Relaxed structures: amorphous SiO2/HfO2 with an oxide layer of 75% W and 25% Te

Each slab has the added oxide between SiO2 below and HfO2 above. Learned potentials melted, quenched and relaxed it. DFT then relaxed only its middle, for up to 12 steps.

A slab (Hf24O118Si24Te2W6), relaxed in r2SCAN:
174
Lattice="10.5 0 0 0 10.5 0 0 0 31" pbc="T T F"
O 3.967 4.629 5.324
O 3.258 1.998 5.559
O 1.226 3.705 5.615
O 4.621 7.228 5.657
Si 2.859 3.557 5.919
O 6.643 5.344 5.987
Si 5.016 5.669 6.071
O 6.356 9.007 6.321
O 9.648 1.973 6.388
O 9.304 4.615 6.367
O 8.404 7.239 6.425
O 3.869 9.921 6.376
O 8.76 9.915 6.548
Si 10.417 3.417 6.598
Si 4.815 8.59 6.591
Si 3.644 0.997 6.806
Si 8.084 5.656 6.752
Si 7.81 8.662 6.953
Si 8.967 0.831 7.336
O 5.014 1.647 7.395
O 2.965 3.715 7.53
O 4.716 5.544 7.649
O 2.458 1.23 7.948
O 7.546 1.38 7.894
O 0.539 3.223 8.116
O 4.599 8.04 8.12
O 2.336 6.853 8.304
O 8.011 5.58 8.38
Si 6.07 1.26 8.542
Si 2.073 2.758 8.483
Si 3.93 6.607 8.546
O 9.85 0.458 8.631
O 7.625 8.585 8.586
O 5.637 10.237 8.91
O 10.43 6.488 9.104
O 0.984 8.976 9.196
Si 1.245 7.385 9.383
Si 9.048 5.809 9.606
Si 6.556 9.136 9.677
Si 0.101 10.192 9.814
O 5.979 2.187 9.86
O 2.482 3.06 10.002
O 4.059 6.008 10.036
O 9.297 4.367 10.313
O 5.824 7.954 10.512
O 0.85 0.902 10.61
O 8.467 6.797 10.747
O 7.205 10.071 10.83
O 1.876 7.159 10.888
O 9.681 9.487 10.945
Si 5.961 2.546 11.438
Si 3.161 6.269 11.36
Si 2.889 3.318 11.547
O 4.486 3.138 11.772
O 7.254 3.474 11.767
Si 8.84 3.87 11.794
O 2.605 4.868 11.95
Si 0.549 1.52 12.096
Si 5.629 7.729 12.123
O 9.805 2.598 12.165
O 6.069 1.278 12.444
Si 8.467 6.724 12.37
O 4.185 7.024 12.384
Si 6.751 10.333 12.369
O 1.943 2.32 12.453
Si 9.522 9.56 12.558
O 8.965 5.209 12.759
O 6.891 6.921 12.763
O 5.651 9.214 12.781
O 0.182 0.173 12.997
O 9.404 7.952 12.973
O 8.154 10.211 13.157
Te 3.725 0.879 15.208
O 5.511 0.01 15.305
O 4.55 2.518 15.774
O 2.077 1.438 16.164
O 5.64 7.982 16.428
O 7.478 3.127 16.51
O 0.266 3.992 16.516
O 5.368 4.924 16.469
O 0.439 9.71 16.719
O 7.705 9.867 16.8
O 3.579 10.212 16.794
W 6.004 9.902 17.048
W 5.891 3.023 17.102
Te 9.616 8.457 17.164
W 5.075 6.49 17.322
O 5.862 1.223 17.606
W 1.848 0.305 17.681
O 3.328 6.6 17.725
O 0.323 7.058 17.727
O 0.245 1.556 17.954
W 0.361 3.365 18.089
O 1.958 3.866 18.69
O 2.078 9.186 18.731
O 5.691 9.318 18.723
O 5.835 3.659 18.777
O 5.926 6.4 18.799
O 9.275 9.101 18.846
O 2.524 1.198 18.973
O 9.456 4.2 19.044
Hf 1.784 7.134 18.98
O 1.199 5.737 20.28
O 3.973 5.276 20.548
O 3.739 7.944 20.536
O 7.771 2.655 20.554
O 0.664 8.084 20.574
O 7.49 10.47 20.63
O 0.475 0.091 20.659
O 3.994 2.802 20.704
O 0.35 3.054 20.743
O 7.54 5.077 20.697
O 7.515 7.971 20.686
O 4.067 10.479 20.705
Hf 5.613 4.115 20.814
Hf 5.776 9.326 20.839
W 9.046 3.927 20.886
Hf 2.339 4.082 20.897
Hf 9.238 9.356 20.873
Hf 2.287 9.508 20.94
O 9.482 5.444 21.988
Hf 0.505 1.46 22.142
Hf 0.663 6.736 22.108
Hf 3.995 6.699 22.109
Hf 7.521 6.672 22.106
Hf 7.477 1.337 22.166
Hf 4.048 1.422 22.154
O 5.747 5.59 22.276
O 5.779 0.275 22.43
O 9.249 0.333 22.422
O 2.254 0.384 22.436
O 5.851 2.849 22.491
O 2.293 5.517 22.473
O 9.337 8.014 22.529
O 5.704 8.08 22.524
O 2.213 2.854 22.567
O 9.18 2.92 22.562
O 2.243 8.145 22.597
O 0.514 1.715 24.244
O 4.019 1.715 24.248
O 7.516 1.717 24.247
O 0.517 6.964 24.244
O 4.018 6.965 24.247
O 7.512 6.966 24.249
O 0.518 4.24 24.439
O 4.02 4.242 24.44
O 7.513 4.243 24.441
O 0.517 9.492 24.439
O 4.019 9.492 24.44
O 7.515 9.494 24.439
Hf 2.269 3.126 24.727
Hf 5.766 3.125 24.731
Hf 9.265 3.127 24.728
Hf 2.267 8.378 24.726
Hf 5.767 8.375 24.73
Hf 9.266 8.378 24.728
Hf 0.518 0.465 25.828
Hf 4.019 0.461 25.831
Hf 7.517 0.463 25.831
Hf 0.518 5.712 25.828
Hf 4.019 5.712 25.831
Hf 7.516 5.711 25.832
O 2.263 1.758 26.201
O 5.771 1.756 26.207
O 9.269 1.756 26.203
O 2.264 7.006 26.197
O 5.767 7.005 26.205
O 9.268 7.003 26.198
O 2.27 4.564 26.254
O 5.765 4.562 26.262
O 9.266 4.562 26.254
O 2.269 9.816 26.252
O 5.768 9.813 26.258
O 9.266 9.814 26.254

A slab (Hf24O118Si24Te2W6), relaxed in r2SCAN:
174
Lattice="10.5 0 0 0 10.5 0 0 0 31" pbc="T T F"
O 2.502 4.258 5.285
O 5.231 5.897 5.507
O 10.445 3.09 5.703
Si 3.899 4.96 5.935
O 7.493 2.953 6.129
O 7.966 6.501 6.164
Si 1.437 3.488 6.298
O 4.702 3.563 6.262
Si 9.06 3.06 6.644
Si 6.396 6.218 6.651
O 0.376 6.528 6.677
O 3.147 6.063 6.907
O 2.119 2.193 6.962
Si 6.14 3.351 7.011
Si 9.309 6.097 7.047
O 9.16 4.525 7.288
O 5.918 7.503 7.507
O 6.425 4.864 7.588
Si 1.668 5.991 7.597
O 9.197 1.808 7.677
O 1.319 4.409 7.658
O 5.834 2.175 8.081
O 5.696 10.062 8.245
O 3.481 0.656 8.327
Si 2.323 1.757 8.515
O 9.209 6.753 8.495
Si 5.029 0.92 8.745
Si 6.169 8.598 8.666
O 7.749 8.847 8.858
O 0.892 1.212 9.036
O 1.892 6.64 9.077
Si 9.854 1.72 9.16
O 2.999 2.852 9.566
Si 8.759 7.802 9.572
O 9.848 3.19 9.851
O 10.027 8.686 10.009
O 5.399 8.436 10.098
O 9.19 0.692 10.232
O 5.178 0.741 10.358
Si 1.682 6.247 10.636
O 3.183 9.662 10.84
O 2.894 5.207 10.927
O 0.296 5.42 10.937
O 8.119 7.09 10.891
Si 4.808 9.727 10.941
Si 2.881 3.587 11.031
Si 9.702 9.887 11.056
Si 10.48 3.832 11.204
O 1.765 7.587 11.524
O 1.412 3.137 11.573
Si 2.013 9.159 11.831
O 0.644 10.047 11.782
O 8.449 9.382 12.006
O 4.056 3.264 12.098
O 9.47 3.501 12.419
Si 8.026 7.801 12.357
O 5.439 9.722 12.413
O 6.639 7.337 13.038
Te 6.149 0.92 13.271
O 2.632 9.442 13.3
O 9.159 7.357 13.422
Si 4.575 3.75 13.601
O 4.988 5.335 13.691
O 5.865 2.859 13.963
Si 9.569 3.183 14.014
O 1.188 7.381 14.12
O 4.484 0.778 14.186
Si 5.913 6.554 14.266
Si 3.086 0.02 14.404
O 9.058 1.713 14.449
O 0.614 3.434 14.434
O 1.996 1.195 14.558
O 3.259 3.575 14.574
O 7.098 10.467 14.618
O 8.64 4.29 14.737
O 9.928 9.693 14.69
W 10.242 7.913 14.867
Si 1.941 2.746 15.009
O 4.981 7.677 15.03
O 6.934 6.071 15.407
Te 3.206 7.722 15.713
W 8.599 0.376 15.828
O 3.183 9.616 15.763
O 9.413 6.605 15.956
W 8.212 5.035 16.412
O 1.789 2.76 16.652
O 0.623 8.176 16.654
O 8.454 9.285 16.747
O 7.4 1.361 16.798
O 9.951 1.031 16.915
O 6.867 4.04 17.011
O 4.544 2.721 17.111
O 9.511 3.911 17.147
O 3.43 7.674 17.538
O 2.634 5.03 17.641
Hf 9.541 7.838 17.848
W 3.185 3.393 18.03
O 8.259 6.158 18.066
Hf 6.418 2.415 18.174
Hf 0.136 2.478 18.15
O 5.327 5.908 18.501
O 5.284 0.822 18.814
Hf 2.142 6.779 18.804
O 2.032 2.429 19.019
O 0.108 6.437 18.999
O 9.649 9.021 19.459
O 7.691 1.758 19.567
O 4.181 3.683 19.634
O 10.177 3.842 19.688
O 6.752 4.021 19.771
O 10.394 1.321 19.858
O 1.765 8.286 19.919
O 4.164 8.945 19.86
Hf 8.932 5.485 20.001
O 6.915 9.612 20.15
W 5.342 5.529 20.159
O 3.409 6.09 20.196
Hf 8.734 0.144 20.317
O 7.061 6.364 20.366
W 4.922 10.448 20.363
O 3.387 0.866 20.814
O 9.115 6.927 21.347
Hf 10.416 2.775 21.4
Hf 0.277 8.169 21.411
O 5.601 1.585 21.488
Hf 3.71 2.733 21.514
Hf 7.151 2.815 21.452
O 5.199 6.974 21.516
Hf 3.214 7.856 21.541
Hf 7.08 8.082 21.506
O 1.835 3.404 21.764
O 8.827 4.189 21.797
O 8.77 1.579 21.858
O 5.28 4.173 21.887
O 1.594 6.77 21.942
O 8.851 9.397 21.951
O 5.349 9.463 22.021
O 1.824 9.419 22.066
O 0.069 3 23.597
O 3.567 3 23.597
O 7.069 3.003 23.596
O 0.07 8.251 23.599
O 3.568 8.251 23.6
O 7.072 8.252 23.599
O 0.073 0.276 23.793
O 3.572 0.276 23.793
O 7.073 0.278 23.79
O 0.075 5.528 23.793
O 3.573 5.527 23.793
O 7.074 5.529 23.791
Hf 1.823 4.412 24.083
Hf 5.324 4.414 24.08
Hf 8.823 4.414 24.081
Hf 1.822 9.663 24.084
Hf 5.322 9.664 24.082
Hf 8.822 9.664 24.083
Hf 0.073 1.749 25.181
Hf 3.573 1.75 25.181
Hf 7.074 1.75 25.179
Hf 0.075 6.999 25.183
Hf 3.575 6.997 25.183
Hf 7.075 6.999 25.182
O 1.824 0.601 25.607
O 5.325 0.602 25.606
O 8.823 0.602 25.606
O 1.819 3.042 25.556
O 5.32 3.044 25.552
O 8.82 3.044 25.552
O 1.826 5.851 25.608
O 5.326 5.852 25.607
O 8.824 5.852 25.606
O 1.82 8.292 25.558
O 5.321 8.293 25.555
O 8.823 8.293 25.556

A slab (Hf24O118Si24Te2W6), relaxed in r2SCAN:
174
Lattice="10.5 0 0 0 10.5 0 0 0 30" pbc="T T F"
O 4.016 4.548 5.028
O 1.372 5.433 5.147
O 9.2 5.596 5.1
O 5.059 8.904 5.109
O 6.581 5.103 5.234
O 3.246 7.139 5.207
O 7.426 7.683 5.273
O 7.062 10.428 5.346
O 5.934 2.507 5.391
O 8.515 2.015 5.495
O 2.529 9.743 5.486
Si 2.9 5.617 5.615
O 0.161 3.307 5.668
Si 5.436 4.038 5.699
Si 7.759 6.128 5.682
O 0.315 0.647 5.798
Si 0.003 4.905 5.821
Si 3.629 8.592 5.779
Si 6.535 8.962 5.775
Si 7.073 1.446 5.925
Si 9.963 1.967 6.197
Si 1.467 10.311 6.571
O 2.956 5.472 7.24
O 5.168 4.098 7.314
O 7.894 6.068 7.293
O 0.84 8.974 7.289
O 10.377 5.223 7.42
O 3.792 8.636 7.415
O 6.391 8.9 7.414
O 7.075 1.338 7.544
O 2.117 0.875 7.644
O 9.82 1.981 7.817
O 5.305 6.587 7.774
Si 4.356 5.309 8.039
O 4.625 1.343 8.123
Si 5.158 8.145 8.156
Si 9.157 5.873 8.273
Si 0.029 8.696 8.667
O 9.529 9.967 8.711
Si 6.072 1.662 8.751
O 9.7 7.319 8.759
Si 3.225 1.042 8.856
Si 9.727 1.019 9.108
O 6.481 3.07 9.463
O 8.502 4.976 9.478
O 3.964 5.125 9.572
O 5.098 8.28 9.755
O 3.496 10.259 9.786
O 6.111 0.488 9.904
O 3.035 2.243 9.925
O 1.05 8.745 9.903
O 8.445 1.32 10.03
O 0.446 1.238 10.141
Si 7.338 4.186 10.317
Si 7.407 0.393 10.844
Si 4.364 9.308 10.793
O 6.164 5.144 10.928
Si 4.55 5.076 11.077
O 7.905 9.386 11.165
Si 1.503 8.794 11.445
Si 3.24 2.338 11.556
O 8.119 3.538 11.569
O 3.098 8.767 11.638
Si 0.569 1.19 11.774
O 3.954 3.769 11.806
O 3.934 6.3 11.975
O 5.46 9.477 12.032
O 1.073 7.347 12.09
O 1.734 2.227 12.153
O 0.878 10.125 12.15
O 7.211 1.133 12.292
O 4.143 1.232 12.268
O 9.747 1.677 12.558
Si 8.279 2.352 12.652
O 7.03 7.05 12.807
W 7.265 8.722 12.852
Te 2.318 6.225 13.066
O 9.058 8.845 13.566
Hf 4.856 0.251 13.87
O 7.857 2.852 14.092
O 2.807 7.565 14.2
O 6.417 9.359 14.291
O 2.754 3.056 14.679
O 3.381 10.273 14.902
O 0.292 7.011 15.039
O 5.664 1.351 15.33
W 9.845 8.664 15.251
Te 8.214 3.884 15.709
O 2.649 5.496 15.658
O 9.537 10.28 15.921
O 1.153 8.972 15.989
O 9.626 2.759 16.117
O 8.479 7.848 16.089
W 2.009 7.089 16.157
W 2.961 3.408 16.346
O 4.598 4.219 16.687
O 7.051 2.995 16.797
Hf 2.671 10.29 16.829
O 3.388 8.039 16.88
O 3.436 1.75 16.953
W 5.988 1.191 17.158
O 1.406 3.799 17.175
O 1.061 0.8 17.341
O 6.27 5.91 17.435
O 7.601 0.46 17.535
O 4.987 10.194 17.467
Hf 9.758 1.297 17.55
O 9.002 5.315 17.593
O 1.174 6.495 17.609
Hf 7.902 6.998 17.786
Hf 0.152 4.808 18.511
W 5.022 4.909 18.463
O 5.554 2.195 18.558
O 6.58 8.366 18.654
O 2.801 9.591 18.757
O 9.987 2.92 18.907
O 9.199 8.057 18.924
Hf 4.543 8.456 18.884
O 3.434 3.959 18.974
O 4.317 6.458 19.076
O 9.424 0.51 19.465
O 6.245 4.357 19.599
Hf 7.84 9.737 19.605
O 10.457 5.886 20.105
O 6.611 0.516 20.252
O 3.961 1.202 20.509
O 1.368 1.185 20.583
Hf 2.84 2.835 20.625
Hf 6.18 2.385 20.666
Hf 2.68 10.168 20.7
Hf 10.009 2.088 20.778
Hf 10.01 7.641 20.789
O 4.329 8.866 20.774
O 8.095 2.839 21.135
O 0.961 3.538 21.134
O 1.063 8.779 21.132
O 8.269 8.672 21.207
O 4.588 3.505 21.288
O 2.821 5.073 22.823
O 6.324 5.074 22.822
O 9.822 5.073 22.822
O 2.82 10.326 22.835
O 6.323 10.324 22.832
O 9.82 10.325 22.837
O 2.822 2.545 23.022
O 6.319 2.546 23.023
O 9.82 2.546 23.023
O 2.821 7.799 23.027
O 6.32 7.798 23.026
O 9.821 7.798 23.027
Hf 1.071 3.66 23.304
Hf 4.571 3.659 23.306
Hf 8.07 3.66 23.305
Hf 1.071 8.913 23.319
Hf 4.572 8.911 23.317
Hf 8.071 8.912 23.318
Hf 2.821 1.076 24.417
Hf 6.32 1.074 24.416
Hf 9.819 1.078 24.418
Hf 2.821 6.321 24.409
Hf 6.32 6.321 24.409
Hf 9.82 6.32 24.409
O 1.071 2.221 24.834
O 4.569 2.219 24.837
O 8.069 2.221 24.835
O 1.071 5.025 24.779
O 4.572 5.025 24.779
O 8.073 5.026 24.779
O 1.071 7.465 24.838
O 4.569 7.465 24.839
O 8.069 7.466 24.838
O 1.072 10.279 24.794
O 4.575 10.277 24.791
O 8.069 10.279 24.793

A slab (Hf24O118Si24Te2W6), relaxed in r2SCAN:
174
Lattice="10.5 0 0 0 10.5 0 0 0 31" pbc="T T F"
O 6.726 3.791 5.381
O 4.233 2.712 5.451
O 1.91 1.123 5.84
O 9.252 4.657 5.877
O 4.84 5.424 6.045
Si 5.255 3.833 6.066
O 0.233 6.815 6.194
O 0.331 9.541 6.216
Si 3.357 1.663 6.367
Si 7.985 3.82 6.409
O 4.16 0.255 6.595
O 8.288 2.269 6.728
O 8.543 8.26 6.67
Si 10.364 5.351 6.832
Si 10.164 8.204 6.829
Si 1.011 0.326 6.942
O 1.026 4.237 6.975
O 6.202 9.382 7.069
O 4.175 7.852 7.201
Si 4.406 6.244 7.411
Si 4.647 9.438 7.448
O 10.489 1.35 7.647
O 2.946 2.609 7.648
O 5.408 3.419 7.663
Si 7.622 9.087 7.723
O 7.623 4.59 7.799
O 3.037 5.492 7.801
Si 8.918 1.454 7.966
Si 2.288 4.052 7.976
O 8.337 10.475 8.059
O 1.908 10.267 8.166
O 9.9 5.67 8.365
O 10.433 8.205 8.443
O 5.475 5.844 8.619
Si 6.268 4.406 8.652
O 4.267 9.809 8.989
O 7.386 8.302 9.108
O 8.599 2.178 9.363
Si 10.288 6.881 9.371
Si 2.793 10.29 9.51
O 1.93 3.712 9.571
O 2.992 1.276 10.071
O 6.588 3.752 10.081
O 1.223 6.65 10.078
O 9.199 7.164 10.541
Si 7.597 2.565 10.557
Si 7.858 8.074 10.619
O 2.104 9.301 10.568
Si 2.504 2.664 10.712
O 6.757 1.244 10.996
Te 2.527 7.431 11.198
O 6.631 7.283 11.285
O 3.78 3.382 11.418
O 8.055 9.462 11.449
O 8.488 3.045 11.815
O 1.516 2.203 11.934
O 2.543 5.623 11.985
Si 7.17 0.148 12.127
O 5.204 5.383 12.287
Si 3.753 4.67 12.402
Si 6.269 6.525 12.646
O 1.416 7.83 12.696
O 5.844 10.061 12.818
O 7.652 5.883 13.198
O 7.975 0.945 13.285
Si 1.104 1.484 13.332
Si 8.687 2.403 13.301
O 1.081 10.369 13.402
O 3.534 9.129 13.461
O 10.209 2.193 13.712
O 5.651 7.586 13.711
Si 5.096 9.084 13.844
O 3.51 4.265 13.945
O 8.005 3.461 14.321
W 1.841 8.754 14.304
O 2.096 1.861 14.6
Si 7.689 5.022 14.567
O 0.129 8.31 15.096
O 6.212 5.156 15.193
Te 4.797 3.772 15.326
O 2.562 7.392 15.259
O 5.231 9.647 15.393
O 8.845 5.679 15.518
O 7.966 8.255 15.558
O 2.31 9.983 15.685
W 9.345 7.394 16.055
W 2.444 1.262 16.332
O 3.972 5.23 16.272
O 8.67 1.641 16.359
O 3.465 2.745 16.629
O 0.79 6.06 16.601
O 6.136 3.094 16.967
W 2.493 6.122 17.006
W 5.367 9.803 17.237
O 1.042 1.46 17.254
O 6.78 0.291 17.444
W 7.691 2.438 17.515
O 3.869 0.362 17.601
O 9.343 7.697 17.799
O 5.446 8.125 17.777
O 8.648 3.925 17.903
O 2.857 7.587 17.949
O 2.567 5.032 18.473
O 7.681 1.897 19.322
O 5.261 9.762 19.539
O 2.595 2.439 19.62
O 7.881 6.066 19.627
Hf 4.066 7.949 19.648
O 5.115 2.514 19.67
O 4.893 5.97 19.714
O 10.438 5.981 19.67
O 7.977 9.474 19.681
O 10.473 9.517 19.723
O 2.787 9.58 19.722
O 10.188 2.465 19.797
Hf 9.175 4.395 19.821
Hf 3.855 4.13 19.863
Hf 9.097 7.75 19.922
Hf 3.794 0.819 20.011
Hf 9.183 0.618 20.101
O 2.452 7.48 20.906
Hf 1.214 2.501 21.141
O 7.631 4.107 21.114
Hf 6.453 5.984 21.089
Hf 1.352 9.432 21.143
Hf 6.482 2.433 21.168
O 2.41 4.356 21.237
Hf 1.18 5.982 21.234
Hf 6.576 9.498 21.173
O 7.642 7.723 21.434
O 2.381 0.77 21.479
O 7.712 0.755 21.523
O 5.136 7.863 21.483
O 5.121 0.751 21.626
O 5.141 4.21 21.614
O 10.373 4.258 21.63
O 10.419 7.734 21.623
O 10.431 0.709 21.672
O 1.042 2.499 23.287
O 6.292 2.502 23.286
O 1.04 5.989 23.288
O 6.291 5.992 23.288
O 1.038 9.49 23.284
O 6.288 9.495 23.283
O 3.764 2.492 23.487
O 9.013 2.493 23.481
O 3.762 5.99 23.488
O 9.012 5.992 23.484
O 3.76 9.488 23.481
O 9.011 9.493 23.475
Hf 4.873 0.74 23.768
Hf 10.126 0.743 23.767
Hf 4.879 4.242 23.775
Hf 10.128 4.243 23.771
Hf 4.874 7.74 23.77
Hf 10.125 7.742 23.767
Hf 2.29 2.489 24.874
Hf 7.54 2.491 24.871
Hf 2.288 5.987 24.876
Hf 7.54 5.992 24.873
Hf 2.287 9.486 24.872
Hf 7.539 9.492 24.867
O 0.992 0.743 25.241
O 6.243 0.746 25.24
O 0.995 4.242 25.249
O 6.246 4.245 25.25
O 0.991 7.739 25.243
O 6.244 7.746 25.242
O 3.432 0.734 25.294
O 8.684 0.74 25.292
O 3.438 4.238 25.3
O 8.687 4.24 25.294
O 3.433 7.739 25.298
O 8.684 7.745 25.293

A slab (Hf24O118Si24Te2W6), relaxed in r2SCAN:
174
Lattice="10.5 0 0 0 10.5 0 0 0 31" pbc="T T F"
O 2.177 1.953 5.119
O 4.917 3.121 5.381
O 10.025 1.533 5.537
O 7.594 2.522 5.634
O 1.139 9.95 5.639
O 7.888 10.375 5.766
Si 1.027 1.058 5.898
Si 3.613 2.255 5.892
O 4.228 0.771 6.066
Si 8.544 1.323 6.182
Si 6.32 3.353 6.218
O 6.665 4.953 6.226
O 7.317 7.693 6.163
O 0.892 7.412 6.378
O 9.104 5.886 6.499
O 3.289 8.769 6.517
O 0.946 4.78 6.72
Si 1.653 8.799 6.686
Si 7.544 6.204 6.806
Si 7.343 9.203 6.766
Si 0.102 6.146 7.028
Si 4.272 9.977 7.036
O 3.107 3.1 7.192
O 5.803 9.532 7.158
O 1.308 1.248 7.503
O 6.145 2.661 7.697
Si 2.081 4.221 7.728
O 8.712 1.345 7.827
O 8.376 9.32 8.046
O 3.034 5.487 8.083
O 1.35 9.315 8.228
O 3.615 0.023 8.421
O 7.179 6.339 8.385
Si 2.012 0.276 8.614
O 10.498 6.438 8.607
Si 8.544 0.18 8.95
O 5.144 4.443 9.082
Si 5.817 3.011 9.222
O 1.411 3.84 9.16
Si 3.983 5.486 9.368
O 4.724 6.883 9.511
Si 6.333 6.812 9.67
O 6.589 8.365 9.836
O 7.221 0.301 9.892
O 1.914 0.989 10.035
O 7.189 3.244 10.013
O 9.744 0.156 10.07
O 4.885 2.025 10.085
Si 10.033 6.183 10.132
O 9.085 4.887 10.172
Si 1.726 4.445 10.65
O 3.229 5.024 10.706
O 9.283 7.429 10.842
Si 6.588 9.609 10.816
Si 7.711 4.49 10.89
O 6.769 5.827 10.899
O 0.802 5.721 11.027
O 5.203 10.204 11.364
Si 4.908 1.292 11.542
Si 1.961 1.634 11.518
O 1.585 3.203 11.635
Si 9.854 0.341 11.714
O 7.431 9.015 12.072
O 8.629 1.291 12.155
O 3.424 1.423 12.169
Si 8.827 8.196 12.211
O 0.746 0.921 12.273
O 7.885 3.869 12.367
O 9.884 9.391 12.441
O 6.06 1.92 12.493
Si 7.596 2.336 12.851
O 8.77 7.21 13.497
O 3.273 6.75 13.729
O 7.859 2.28 14.428
Te 10.28 6.528 14.568
O 9.555 4.867 14.928
O 2.509 4.399 14.964
W 3.328 6.081 15.286
O 5.051 5.135 15.353
O 0.533 2.685 15.654
Hf 9.031 3.109 15.847
Te 7.419 0.06 15.978
O 1.764 6.678 16.101
O 9.794 7.34 16.168
O 3.224 1.806 16.303
O 4.25 7.465 16.29
W 2.145 3.14 16.39
O 7.322 4.326 16.459
O 8.862 1.089 16.564
O 6.088 1.168 16.631
W 5.692 4.717 17.035
O 3.522 4.566 17.285
O 7.531 9.473 17.524
Hf 0.674 7.365 17.775
O 9.199 3.303 17.874
O 5.724 6.275 17.913
O 4.76 9.777 17.895
O 1.546 3.154 18.082
O 5.484 3.26 18.115
W 4.398 8.063 18.085
O 2.663 8.129 18.245
O 10.478 9.15 18.252
Hf 5.291 1.29 18.54
O 1.692 5.758 18.803
O 9.887 6.318 18.994
Hf 8.867 9.885 18.968
Hf 2.917 4.164 19.313
O 7.261 1.421 19.364
O 3.574 2.094 19.514
O 9.911 1.32 19.569
W 8.857 2.962 19.579
O 7.434 4.179 19.668
O 4.893 7.851 19.844
O 8.467 8.267 20.044
O 4.505 4.991 20.166
O 10.015 4.09 20.302
O 5.183 0.316 20.406
W 0.476 5.89 20.406
O 1.265 7.577 20.477
O 1.772 10.299 20.838
Hf 6.136 4.589 21.043
O 1.794 4.77 21.01
Hf 3.358 0.986 21.249
O 8.675 10.444 21.173
Hf 0.112 0.766 21.447
Hf 6.858 0.885 21.42
O 8.406 2.469 21.539
O 5.416 2.7 21.57
O 1.626 2.183 21.666
Hf 5.096 8.064 21.871
O 6.527 6.426 22.049
O 10.058 6.47 22.032
Hf 8.645 8.504 21.958
Hf 1.912 8.516 22.076
O 6.714 9.318 22.183
O 3.694 9.522 22.161
O 3.351 6.928 22.268
O 10.498 9.325 22.372
O 6.854 4.132 23.088
O 3.377 4.092 23.153
O 10.349 4.057 23.184
O 3.514 1.545 23.285
O 10.241 1.527 23.33
O 6.843 1.545 23.364
Hf 1.616 3.138 23.496
Hf 8.626 3.094 23.548
Hf 5.071 3.101 23.617
O 1.578 7.535 23.935
O 5.08 7.535 23.93
O 8.592 7.531 23.934
Hf 3.35 6.001 24.132
Hf 6.854 5.999 24.132
Hf 10.35 5.998 24.134
O 1.599 5.012 24.631
O 5.1 5.015 24.629
O 8.598 5.008 24.639
O 1.583 10.106 24.612
O 5.088 10.107 24.6
O 8.583 10.102 24.615
Hf 3.33 0.707 25.149
Hf 6.831 0.706 25.16
Hf 10.329 0.704 25.159
O 1.588 2.042 25.314
O 5.087 2.042 25.316
O 8.589 2.038 25.332
Hf 1.585 8.438 25.741
Hf 5.086 8.443 25.735
Hf 8.589 8.434 25.742
O 3.339 7.187 25.873
O 6.84 7.189 25.87
O 10.34 7.184 25.879
O 3.341 9.629 26.452
O 6.829 9.627 26.461
O 10.335 9.624 26.46
